Relaxed structures from a DFT study of interstitial H near the interface of Al2O3 on GaN(0001)

They can include metastable forms and reference structures, such as a clean host or a free molecule. Learned potentials proposed many of the starting structures, and made any amorphous part.

A periodic cell (Al52Ga75H5N75O79, charge -1), relaxed in r2SCAN:
286
Lattice="11.4785 0 0 -0.4415 11.47 0 -0.3313 -0.3754 23.6772" pbc="T T T"
N 2.535 3.994 0.049
N 7.838 5.495 0.006
N 0.793 10.117 0.008
N 8.745 2.461 0.118
N 10.951 4.791 0.103
N 6.543 0.171 0.239
N 0.33 1.703 0.199
N 4.735 6.267 0.172
N 1.679 7.068 0.216
N 6.965 8.554 0.155
N 3.901 9.363 0.197
N 10.044 7.837 0.263
N 9.155 10.886 0.292
Ga 5.161 1.483 0.677
Ga 2.157 2.197 0.703
Ga 7.353 3.739 0.677
Ga 2.542 10.632 0.747
Ga 10.476 3.033 0.802
Ga 4.308 4.466 0.753
Ga 1.233 5.24 0.768
Ga 9.556 6.006 0.773
Ga 6.545 6.75 0.778
Ga 3.457 7.569 0.845
Ga 0.343 8.377 0.799
Ga 5.669 9.823 0.841
Ga 10.965 11.351 0.805
Ga 8.306 0.734 0.865
Ga 8.696 9.07 0.911
N 5.189 1.44 2.664
N 2.119 2.189 2.671
N 10.508 3.024 2.745
N 7.385 3.716 2.671
N 4.321 4.483 2.712
N 1.286 5.211 2.67
N 9.518 5.999 2.68
N 6.497 6.792 2.734
N 0.368 8.423 2.696
N 2.553 10.635 2.707
N 10.948 11.409 2.744
N 8.294 0.695 2.789
N 3.388 7.555 2.775
N 8.747 9.068 2.828
N 5.647 9.85 2.773
Ga 3.437 0.936 3.345
Ga 5.642 3.211 3.336
Ga 2.56 3.966 3.344
Ga 7.809 5.496 3.346
Ga 6.511 0.183 3.37
Ga 0.342 1.733 3.362
Ga 8.744 2.501 3.374
Ga 10.965 4.881 3.418
Ga 4.728 6.282 3.36
Ga 1.546 7.017 3.424
Ga 10.14 7.725 3.422
Ga 6.972 8.563 3.41
Ga 3.855 9.34 3.373
Ga 0.797 10.143 3.387
Ga 9.185 10.869 3.402
H -0.105 6.537 4.034
N 6.512 0.185 5.322
N 3.42 0.938 5.308
N 0.345 1.686 5.326
N 8.73 2.468 5.335
N 5.64 3.225 5.301
N 2.535 3.986 5.316
N 7.849 5.518 5.31
N 4.764 6.29 5.32
N 3.865 9.363 5.33
N 0.78 10.103 5.342
N 10.928 4.705 5.401
N 1.704 7.055 5.4
N 10.023 7.842 5.399
N 6.954 8.592 5.357
N 9.176 10.89 5.356
Ga 5.181 1.45 5.95
Ga 4.307 4.503 5.924
Ga 6.534 6.794 5.948
Ga 11.388 -0.09 5.989
Ga 8.281 0.686 5.962
Ga 2.098 2.205 5.97
Ga 10.5 2.943 5.996
Ga 7.406 3.743 5.952
Ga 1.213 5.268 5.988
Ga 9.618 6.028 5.968
Ga 3.448 7.574 5.968
Ga 0.337 8.311 5.989
Ga 8.726 9.108 5.993
Ga 5.627 9.873 5.959
Ga 2.537 10.627 5.972
N 8.285 0.671 7.922
N 5.169 1.452 7.901
N 2.091 2.2 7.94
N 7.409 3.74 7.909
N 4.308 4.511 7.875
N 9.601 6.02 7.931
N 6.539 6.814 7.901
N 3.434 7.578 7.925
N 5.625 9.885 7.913
N 2.527 10.629 7.928
N -0.08 -0.098 7.955
N 10.51 2.939 7.966
N 1.214 5.258 7.975
N 0.343 8.314 7.955
N 8.751 9.101 7.95
Ga 8.728 2.45 8.549
Ga 5.629 3.235 8.504
Ga 2.566 3.978 8.542
Ga 4.768 6.299 8.493
Ga 6.968 8.618 8.521
Ga 3.859 9.368 8.546
Ga 6.505 0.204 8.557
Ga 3.416 0.932 8.581
Ga 0.345 1.664 8.632
Ga 10.899 4.744 8.575
Ga 7.84 5.529 8.559
Ga 1.676 7.057 8.571
Ga 10.058 7.791 8.582
Ga 0.785 10.082 8.613
Ga 9.187 10.885 8.584
N 5.624 3.255 10.436
N 4.776 6.319 10.42
N 6.479 0.251 10.509
N 3.393 0.926 10.542
N 8.73 2.452 10.492
N 2.595 3.974 10.509
N 7.808 5.533 10.527
N 10.063 7.754 10.545
N 6.979 8.666 10.457
N 3.847 9.379 10.49
N 9.21 10.891 10.536
N 0.341 1.634 10.634
N 10.869 4.743 10.56
N 1.692 7.03 10.567
N 0.796 10.021 10.584
Ga 1.218 5.216 10.999
Ga 10.469 2.928 11.139
Ga 7.384 3.721 11.053
Ga 4.369 4.557 11.071
Ga 6.505 6.869 11.073
Ga 3.483 7.588 11.085
Ga 8.767 9.111 11.09
Ga 5.626 9.925 11.063
Ga 8.271 0.669 11.184
Ga 5.139 1.522 11.17
Ga 2.118 2.214 11.203
Ga 0.334 8.238 11.25
Ga 2.531 10.615 11.209
Ga 9.53 6.02 11.272
Ga -0.517 11.272 11.299
H 8.293 0.611 12.718
O 1.096 5.029 12.836
O 6.576 7.381 12.84
O 4.784 1.938 12.949
O 7.306 3.375 12.88
O 4.759 4.779 12.92
O 3.874 7.512 12.891
O 9.066 8.966 12.924
O 5.335 9.999 12.882
O 1.831 2.454 13.045
O 10.388 3.002 13.084
O 9.028 6.133 13.137
O -0.255 10.708 13.096
O 2.552 10.842 13.098
O 0.218 7.858 13.167
Al 5.595 3.313 13.746
Al 8.135 7.674 13.661
Al 0.504 3.589 13.787
Al 5.29 8.383 13.806
Al 8.72 2.905 13.883
Al 4.017 6.071 13.917
Al 0.829 6.379 13.933
Al 4.164 10.894 13.938
Al 10.562 9.203 14.067
Al 1.124 11.146 14.304
Al 2.836 2.405 14.526
O 8.639 1.334 14.75
O -0.298 5.237 14.827
O 2.416 6.202 14.761
Al 9.332 5.738 14.915
O 6.958 8.622 14.854
O 5.52 0.473 15.016
O 4.111 3.598 15.001
O 4.243 9.42 14.973
O 5.073 6.858 15.063
O 9.643 7.628 15.104
O 0.402 0.794 15.16
O 3.027 0.755 15.23
O 6.637 2.98 15.231
O 8.967 4.018 15.183
O 0.706 9.637 15.235
O 9.433 10.247 15.217
Al 10.131 0.504 15.361
O 1.35 3.152 15.357
Al 7.01 1.177 15.593
O 7.518 5.942 15.65
Al 7.952 9.64 15.944
Al 6.493 7.319 16.125
Al 7.452 4.223 16.291
Al 4.484 0.846 16.506
Al 2.409 6.495 16.509
Al 0.614 1.971 16.627
Al -0.169 5.062 16.631
O 7.243 11.095 16.557
Al 4.337 3.965 16.729
Al 4.061 9.159 16.663
O 10.311 1.438 16.835
O 2.574 8.221 16.841
O 0.736 6.492 16.908
Al 0.969 9.116 16.892
O 9.719 5.827 16.953
Al 9.616 7.614 17.023
O 7.962 8.27 17.081
O 6.138 1.441 17.21
O 3.807 2.373 17.293
O 5.322 8.059 17.346
O 5.915 4.528 17.37
O 3.221 5.219 17.408
O 10.76 8.91 17.435
O -0.023 3.548 17.499
O 3.971 10.754 17.456
O 8.498 3.82 17.77
Al 9.555 2.459 18.025
Al 7.14 0.369 18.08
O 1.482 1.381 18.1
O 1.55 9.864 18.471
Al 9.055 5.362 18.693
O 8.485 1.192 18.759
Al 3.332 2.333 18.998
O 9.69 7.227 18.994
Al 5.066 7.683 19.063
Al 10.256 9.306 19.123
Al 1.522 -0.013 19.201
Al 5.89 4.649 19.205
O 2.137 3.677 19.337
O 8.663 10.127 19.335
O 5.897 10.8 19.253
O -0.642 11.02 19.317
Al 0.309 3.468 19.377
O 10.709 4.965 19.422
Al 2.923 5.327 19.37
O 4.641 6.017 19.405
O 3.738 8.816 19.409
Al 4.082 10.654 19.359
O 10.558 2.198 19.5
O 1.673 6.648 19.454
O 3.394 0.606 19.583
Al 1.937 8.453 19.649
Al 9.851 0.504 19.683
O 4.822 3.272 19.668
O 7.532 5.216 19.698
Al -0.199 6.668 19.805
O 6.489 8.102 19.936
Al 7.103 9.694 19.872
O 0.111 8.503 20.068
O 1.579 -0.265 21.123
O 6.735 2.089 21.343
O 0.534 3.631 21.292
O 3.042 5.137 21.289
O 3.97 10.62 21.32
O 9.315 0.628 21.414
O 3.404 2.285 21.519
O 5.792 4.779 21.512
O 10.77 6.317 21.535
O 2.034 8.664 21.463
Al 5.245 2.942 21.567
O 8.957 3.858 21.566
O 7.235 9.763 21.638
Al 3.162 0.459 21.681
Al 7.592 5.134 21.654
O 8.012 6.926 21.712
O 4.82 7.645 21.74
O 10.015 9.271 21.713
Al 0.47 9.611 21.759
Al 8.348 2.137 21.911
Al 2.234 3.641 21.853
Al 10.602 4.519 21.913
Al 6.626 8.072 21.901
Al 4.466 5.899 21.994
Al 3.656 9.005 22.026
Al 9.622 7.531 22.125
Al 8.758 10.479 22.156
H 6.252 -0.237 22.896
H -0.032 1.315 22.855
H 1.366 6.725 22.875
N 3.095 0.515 23.644
N 5.257 2.864 23.64

A periodic cell (Al52Ga75H5N75O79, charge -1), relaxed in r2SCAN:
286
Lattice="11.4785 0 0 -0.4415 11.47 0 -0.3313 -0.3754 23.6772" pbc="T T T"
N 7.863 5.505 0.005
N 0.8 10.087 0.04
N 8.758 2.449 0.075
N 2.505 4.003 0.056
N 10.947 4.791 0.134
N 4.752 6.27 0.14
N 6.971 8.585 0.12
N 6.541 0.19 0.236
N 0.34 1.686 0.19
N 3.911 9.363 0.199
N 1.695 7.063 0.264
N 10.048 7.831 0.296
N 9.163 10.894 0.28
Ga 7.368 3.733 0.643
Ga 5.166 1.508 0.7
Ga 2.159 2.197 0.706
Ga 4.298 4.47 0.72
Ga 6.562 6.775 0.742
Ga 10.476 3.007 0.771
Ga 1.221 5.245 0.812
Ga 9.557 6.002 0.829
Ga 0.348 8.353 0.846
Ga 5.676 9.843 0.832
Ga 2.554 10.629 0.759
Ga 10.972 11.338 0.804
Ga 8.306 0.74 0.851
Ga 3.501 7.562 0.85
Ga 8.688 9.089 0.887
N 7.453 3.678 2.591
N 4.226 4.476 2.638
N 5.196 1.494 2.681
N 2.107 2.191 2.673
N 10.518 2.969 2.72
N 1.203 5.27 2.75
N 6.553 6.884 2.657
N 2.552 10.626 2.719
N 10.962 11.373 2.744
N 8.3 0.684 2.776
N 9.567 6.008 2.772
N 3.47 7.541 2.781
N 0.359 8.326 2.778
N 8.741 9.104 2.808
N 5.65 9.889 2.766
Ga 3.454 0.953 3.345
Ga 2.528 3.976 3.346
Ga 6.503 0.222 3.369
Ga 0.36 1.696 3.362
Ga 8.739 2.481 3.354
Ga 5.668 3.342 3.364
Ga 10.914 4.761 3.389
Ga 7.719 5.475 3.39
Ga 4.854 6.196 3.391
Ga 1.696 7.041 3.398
Ga 10.05 7.787 3.393
Ga 6.964 8.6 3.392
Ga 3.882 9.344 3.376
Ga 0.805 10.11 3.405
Ga 9.188 10.886 3.401
H 6.081 5.001 4.011
N 6.522 0.176 5.324
N 3.42 0.935 5.31
N 0.349 1.696 5.324
N 8.74 2.476 5.322
N 2.548 3.986 5.317
N 10.954 4.75 5.349
N 10.068 7.816 5.347
N 6.969 8.586 5.345
N 3.865 9.367 5.333
N 5.635 3.178 5.354
N 7.896 5.532 5.37
N 4.729 6.325 5.371
N 1.659 7.048 5.352
N 0.785 10.109 5.352
N 9.187 10.885 5.353
Ga 4.331 4.504 5.929
Ga 11.392 -0.081 5.993
Ga 8.287 0.689 5.959
Ga 5.183 1.427 5.968
Ga 2.11 2.208 5.971
Ga 10.506 2.968 5.976
Ga 7.4 3.748 5.955
Ga 1.235 5.261 5.984
Ga 9.633 6.032 5.983
Ga 6.532 6.787 5.953
Ga 3.42 7.584 5.969
Ga 0.344 8.325 5.987
Ga 8.744 9.091 5.972
Ga 5.639 9.865 5.957
Ga 2.544 10.634 5.975
N 8.294 0.672 7.92
N 5.173 1.439 7.922
N 2.098 2.202 7.941
N 10.52 2.953 7.945
N 7.418 3.739 7.917
N 4.314 4.512 7.885
N 9.621 6.026 7.941
N 6.544 6.817 7.909
N 3.418 7.585 7.926
N 0.347 8.317 7.948
N 8.766 9.092 7.93
N 5.634 9.881 7.913
N 2.532 10.632 7.931
N -0.073 -0.093 7.954
N 1.221 5.261 7.966
Ga 8.738 2.454 8.544
Ga 5.635 3.231 8.503
Ga 2.575 3.98 8.544
Ga 4.767 6.305 8.485
Ga 6.979 8.617 8.517
Ga 3.864 9.37 8.546
Ga 6.514 0.2 8.563
Ga 3.421 0.932 8.59
Ga 0.35 1.672 8.626
Ga 10.911 4.748 8.583
Ga 7.848 5.53 8.555
Ga 1.674 7.059 8.581
Ga 10.068 7.793 8.591
Ga 0.791 10.085 8.613
Ga 9.194 10.882 8.575
N 5.632 3.256 10.438
N 4.781 6.325 10.416
N 6.49 0.252 10.516
N 3.398 0.928 10.55
N 8.742 2.454 10.487
N 2.601 3.977 10.511
N 7.817 5.536 10.526
N 10.071 7.758 10.55
N 6.99 8.67 10.454
N 3.855 9.381 10.491
N 9.218 10.889 10.527
N 0.347 1.637 10.63
N 10.879 4.744 10.564
N 1.696 7.032 10.571
N 0.803 10.022 10.582
Ga 7.393 3.722 11.049
Ga 1.226 5.218 11.007
Ga 10.477 2.929 11.143
Ga 4.378 4.561 11.067
Ga 6.512 6.871 11.067
Ga 3.49 7.59 11.086
Ga 8.774 9.114 11.092
Ga 5.635 9.925 11.065
Ga 8.283 0.672 11.182
Ga 5.146 1.525 11.173
Ga 2.123 2.217 11.205
Ga 2.539 10.615 11.21
Ga 9.536 6.022 11.273
Ga 0.34 8.241 11.257
Ga -0.51 11.273 11.295
H 8.326 0.618 12.716
O 1.105 5.032 12.842
O 6.582 7.386 12.836
O 7.316 3.374 12.877
O 4.769 4.784 12.917
O 3.878 7.514 12.893
O 9.072 8.97 12.925
O 5.34 10 12.884
O 4.786 1.946 12.952
O 1.837 2.457 13.046
O 10.397 3.006 13.086
O 9.034 6.137 13.139
O -0.249 10.71 13.094
O 2.558 10.84 13.098
O 0.225 7.86 13.171
Al 5.604 3.32 13.744
Al 8.139 7.677 13.66
Al 0.512 3.592 13.792
Al 5.295 8.385 13.807
Al 8.729 2.909 13.884
Al 4.025 6.072 13.918
Al 0.837 6.382 13.94
Al 4.169 10.896 13.941
Al 10.568 9.205 14.07
Al 1.131 11.148 14.301
Al 2.85 2.409 14.523
O 8.65 1.34 14.754
O -0.291 5.238 14.829
O 2.426 6.204 14.763
Al 9.339 5.743 14.916
O 6.964 8.626 14.854
O 5.53 0.476 15.014
O 4.12 3.608 15
O 4.251 9.423 14.976
O 5.081 6.861 15.063
O 9.65 7.633 15.103
O 0.412 0.797 15.159
O 3.04 0.756 15.224
O 6.646 2.986 15.23
O 8.973 4.023 15.184
O 0.714 9.64 15.234
O 9.439 10.251 15.217
Al 10.142 0.506 15.362
O 1.363 3.152 15.361
Al 7.019 1.183 15.591
O 7.525 5.946 15.652
Al 7.957 9.647 15.943
Al 6.499 7.323 16.126
Al 7.458 4.227 16.294
Al 4.493 0.849 16.503
Al 2.419 6.497 16.511
Al 0.627 1.973 16.629
Al -0.165 5.067 16.634
O 7.248 11.101 16.556
Al 4.348 3.969 16.732
Al 4.069 9.165 16.666
O 10.327 1.43 16.841
O 2.583 8.223 16.842
O 0.746 6.494 16.905
Al 0.98 9.118 16.891
O 9.725 5.836 16.953
Al 9.623 7.622 17.022
O 7.969 8.277 17.08
O 6.144 1.45 17.207
O 3.812 2.376 17.286
O 5.327 8.061 17.348
O 5.924 4.53 17.378
O 3.231 5.222 17.412
O 10.772 8.913 17.432
O -0.028 3.547 17.497
O 3.976 10.761 17.457
O 8.508 3.826 17.769
Al 9.572 2.469 18.018
Al 7.147 0.381 18.078
O 1.504 1.386 18.104
O 1.558 9.863 18.474
Al 9.06 5.372 18.69
O 8.496 1.202 18.75
Al 3.307 2.329 18.982
O 9.7 7.241 18.995
Al 5.071 7.688 19.066
Al 10.271 9.306 19.119
Al 1.535 -0.014 19.208
Al 5.893 4.65 19.218
O 5.905 10.808 19.248
O 2.126 3.683 19.332
O 8.68 10.132 19.32
O -0.627 11.023 19.314
Al 0.303 3.484 19.385
O 10.715 4.98 19.414
Al 2.926 5.325 19.371
O 4.644 6.023 19.415
O 3.745 8.823 19.409
Al 4.09 10.661 19.363
O 10.568 2.202 19.498
O 1.678 6.651 19.456
O 3.393 0.606 19.59
Al 9.864 0.505 19.666
O 4.803 3.279 19.667
O 7.542 5.226 19.695
Al 1.946 8.454 19.653
Al -0.194 6.675 19.814
O 6.504 8.108 19.923
Al 7.118 9.7 19.852
O 0.119 8.507 20.077
O 1.583 -0.276 21.14
O 6.742 2.101 21.311
O 0.526 3.644 21.296
O 3.045 5.134 21.288
O 3.975 10.625 21.325
O 9.329 0.629 21.393
O 3.389 2.286 21.53
O 5.809 4.784 21.495
O 2.045 8.656 21.471
Al 5.244 2.942 21.559
O 8.971 3.866 21.561
O 10.779 6.319 21.55
O 7.25 9.778 21.616
Al 3.163 0.461 21.695
Al 7.609 5.145 21.651
O 8.025 6.938 21.71
O 4.831 7.655 21.722
O 10.028 9.267 21.732
Al 0.48 9.596 21.775
Al 8.357 2.137 21.876
Al 2.224 3.647 21.86
Al 10.605 4.526 21.941
Al 6.637 8.09 21.878
Al 4.478 5.906 21.966
Al 3.666 9.008 22.028
Al 8.77 10.487 22.144
Al 9.631 7.529 22.151
H -0.015 1.287 22.846
H 6.239 -0.208 22.892
H 1.372 6.718 22.922
N 5.259 2.871 23.611
N 3.1 0.516 23.659

A periodic cell (Al52Ga75H5N75O79, charge -1), relaxed in r2SCAN:
286
Lattice="11.4785 0 0 -0.4415 11.47 0 -0.3313 -0.3754 23.6772" pbc="T T T"
N 7.864 5.511 0.004
N 0.804 10.093 0.031
N 0.36 1.676 0.144
N 8.742 2.469 0.078
N 2.518 4.013 0.087
N 10.956 4.797 0.102
N 6.555 0.183 0.242
N 4.758 6.269 0.173
N 6.97 8.56 0.155
N 3.914 9.369 0.197
N 1.689 7.061 0.261
N 10.055 7.866 0.261
N 9.159 10.91 0.288
Ga 7.343 3.747 0.642
Ga 5.168 1.491 0.671
Ga 2.164 2.196 0.705
Ga 10.494 3 0.725
Ga 4.309 4.473 0.756
Ga 1.207 5.243 0.831
Ga 9.581 6.031 0.775
Ga 6.572 6.75 0.795
Ga 3.487 7.573 0.831
Ga 0.349 8.363 0.833
Ga 5.681 9.838 0.84
Ga 2.553 10.632 0.75
Ga 10.975 11.344 0.799
Ga 8.314 0.767 0.88
Ga 8.692 9.101 0.89
N 10.573 2.919 2.635
N 7.316 3.722 2.588
N 5.186 1.435 2.659
N 2.135 2.198 2.671
N 4.284 4.498 2.714
N 9.63 6.105 2.686
N 6.559 6.771 2.749
N 2.551 10.623 2.711
N 10.968 11.364 2.739
N 8.305 0.751 2.801
N 1.187 5.257 2.765
N 3.442 7.561 2.765
N 0.372 8.342 2.766
N 8.725 9.125 2.81
N 5.662 9.862 2.773
Ga 3.445 0.936 3.344
Ga 0.373 1.69 3.34
Ga 5.624 3.219 3.314
Ga 6.535 0.205 3.37
Ga 8.762 2.619 3.402
Ga 2.524 3.987 3.362
Ga 10.827 4.718 3.409
Ga 7.92 5.429 3.386
Ga 4.784 6.271 3.36
Ga 1.665 7.029 3.395
Ga 10.066 7.833 3.377
Ga 6.969 8.557 3.408
Ga 3.88 9.357 3.374
Ga 0.807 10.112 3.404
Ga 9.176 10.921 3.402
H 9.158 4.22 4.022
N 6.514 0.179 5.324
N 3.428 0.938 5.308
N 0.349 1.695 5.312
N 5.653 3.227 5.288
N 2.551 3.983 5.327
N 4.754 6.295 5.319
N 1.668 7.048 5.348
N 10.065 7.804 5.337
N 3.867 9.358 5.328
N 8.731 2.415 5.397
N 10.981 4.757 5.391
N 7.817 5.549 5.366
N 6.965 8.597 5.357
N 0.787 10.107 5.351
N 9.189 10.872 5.355
Ga 5.194 1.454 5.946
Ga 4.326 4.499 5.922
Ga 11.391 -0.08 5.988
Ga 8.285 0.656 5.986
Ga 2.103 2.204 5.969
Ga 10.501 2.965 5.981
Ga 7.424 3.738 5.954
Ga 1.242 5.264 5.999
Ga 9.609 6.013 5.965
Ga 6.518 6.811 5.968
Ga 3.43 7.57 5.95
Ga 0.343 8.318 5.985
Ga 8.75 9.084 5.972
Ga 5.633 9.874 5.959
Ga 2.547 10.632 5.974
N 8.289 0.653 7.946
N 5.176 1.453 7.9
N 2.098 2.2 7.939
N 7.414 3.739 7.918
N 4.318 4.512 7.875
N 9.609 6.022 7.928
N 6.533 6.824 7.919
N 3.425 7.577 7.907
N 0.347 8.313 7.946
N 8.766 9.087 7.931
N 5.629 9.884 7.914
N 2.534 10.63 7.928
N -0.074 -0.096 7.952
N 10.522 2.949 7.956
N 1.228 5.263 7.981
Ga 8.737 2.447 8.539
Ga 5.637 3.235 8.508
Ga 2.577 3.978 8.543
Ga 4.764 6.302 8.494
Ga 6.977 8.622 8.521
Ga 3.864 9.364 8.541
Ga 6.507 0.203 8.566
Ga 3.425 0.933 8.58
Ga 0.35 1.669 8.628
Ga 10.908 4.748 8.575
Ga 7.841 5.531 8.555
Ga 1.678 7.059 8.579
Ga 10.066 7.786 8.586
Ga 0.79 10.084 8.609
Ga 9.197 10.874 8.584
N 5.629 3.256 10.441
N 4.777 6.323 10.42
N 6.48 0.255 10.519
N 3.399 0.927 10.542
N 8.739 2.453 10.487
N 2.602 3.975 10.51
N 7.813 5.536 10.526
N 10.07 7.755 10.546
N 6.988 8.672 10.457
N 3.853 9.377 10.486
N 9.219 10.887 10.534
N 0.346 1.635 10.631
N 10.876 4.745 10.561
N 1.697 7.033 10.569
N 0.802 10.021 10.579
Ga 7.393 3.721 11.049
Ga 1.225 5.217 11.001
Ga 10.475 2.93 11.139
Ga 4.376 4.56 11.073
Ga 6.509 6.872 11.068
Ga 3.488 7.59 11.091
Ga 8.774 9.111 11.094
Ga 5.631 9.926 11.067
Ga 8.279 0.671 11.18
Ga 5.14 1.527 11.179
Ga 2.122 2.214 11.199
Ga 2.538 10.614 11.205
Ga 9.535 6.021 11.272
Ga 0.339 8.24 11.253
Ga -0.51 11.272 11.297
H 8.311 0.612 12.715
O 1.108 5.03 12.838
O 6.579 7.387 12.837
O 7.315 3.372 12.878
O 4.773 4.79 12.919
O 3.876 7.515 12.896
O 9.072 8.966 12.926
O 5.333 10 12.884
O 4.769 1.959 12.958
O 1.837 2.453 13.04
O 10.399 3.006 13.085
O 9.033 6.136 13.139
O -0.249 10.707 13.094
O 2.557 10.84 13.092
O 0.226 7.858 13.167
Al 5.606 3.324 13.748
Al 8.137 7.675 13.661
Al 0.518 3.588 13.788
Al 5.293 8.386 13.809
Al 8.731 2.91 13.883
Al 4.025 6.072 13.922
Al 0.838 6.381 13.935
Al 4.164 10.897 13.945
Al 10.568 9.202 14.07
Al 1.132 11.145 14.299
Al 2.865 2.404 14.507
O 8.654 1.339 14.752
O -0.287 5.241 14.83
O 2.424 6.206 14.765
Al 9.341 5.744 14.916
O 6.965 8.626 14.854
O 5.536 0.477 15.01
O 4.123 3.613 14.999
O 4.249 9.425 14.979
O 5.081 6.863 15.066
O 9.653 7.633 15.104
O 0.418 0.793 15.16
O 3.049 0.751 15.218
O 6.649 2.986 15.231
O 8.976 4.024 15.184
O 0.716 9.637 15.234
O 9.442 10.251 15.216
Al 10.147 0.507 15.361
O 1.373 3.149 15.354
Al 7.024 1.182 15.591
O 7.526 5.947 15.651
Al 7.96 9.646 15.943
Al 6.501 7.324 16.128
Al 7.461 4.228 16.294
Al 4.5 0.85 16.503
Al 2.418 6.499 16.514
Al 0.633 1.978 16.624
Al -0.163 5.071 16.634
O 7.253 11.099 16.556
Al 4.347 3.972 16.73
Al 4.069 9.166 16.669
O 10.332 1.438 16.836
O 2.583 8.225 16.846
O 0.744 6.498 16.915
Al 0.979 9.119 16.893
O 9.726 5.836 16.954
Al 9.624 7.622 17.024
O 7.971 8.276 17.08
O 6.15 1.447 17.207
O 3.817 2.376 17.283
O 5.33 8.064 17.35
O 5.925 4.532 17.375
O 3.234 5.226 17.41
O 10.77 8.917 17.434
O -0.022 3.552 17.495
O 3.981 10.763 17.459
O 8.509 3.827 17.771
Al 9.576 2.472 18.017
Al 7.152 0.378 18.079
O 1.508 1.394 18.105
O 1.559 9.869 18.472
O 8.5 1.204 18.747
Al 9.06 5.371 18.693
Al 3.304 2.334 18.977
O 9.7 7.238 18.995
Al 5.073 7.691 19.067
Al 10.268 9.315 19.122
Al 1.533 -0.01 19.205
Al 5.891 4.654 19.212
O 2.131 3.692 19.322
O 8.674 10.134 19.33
O 5.908 10.812 19.255
O -0.631 11.03 19.306
Al 0.313 3.484 19.382
O 10.716 4.977 19.422
Al 2.932 5.328 19.377
O 4.646 6.026 19.413
O 3.747 8.826 19.413
Al 4.093 10.666 19.364
O 10.572 2.206 19.497
O 1.684 6.654 19.46
O 3.396 0.612 19.591
Al 9.862 0.512 19.671
O 4.798 3.288 19.666
O 7.538 5.231 19.694
Al 1.948 8.459 19.652
Al -0.188 6.678 19.805
O 6.497 8.112 19.938
Al 7.114 9.703 19.872
O 0.12 8.511 20.071
O 1.581 -0.269 21.132
O 6.729 2.106 21.312
O 0.54 3.647 21.295
O 3.051 5.138 21.302
O 3.977 10.629 21.323
O 9.315 0.64 21.395
O 3.38 2.293 21.529
O 5.806 4.789 21.505
O 10.782 6.332 21.538
O 2.045 8.665 21.469
Al 5.232 2.95 21.555
O 8.966 3.872 21.553
O 7.246 9.771 21.638
Al 3.162 0.466 21.684
Al 7.606 5.15 21.651
O 8.027 6.943 21.708
O 4.83 7.651 21.741
O 10.027 9.294 21.714
Al 0.48 9.606 21.769
Al 8.342 2.147 21.88
Al 2.228 3.655 21.884
Al 10.609 4.534 21.913
Al 6.634 8.081 21.9
Al 4.481 5.904 21.994
Al 3.667 9.013 22.025
Al 9.634 7.551 22.123
Al 8.764 10.501 22.153
H 0.04 1.25 22.801
H 6.272 -0.223 22.899
H 1.354 6.701 22.918
N 3.1 0.514 23.647
N 5.241 2.871 23.608
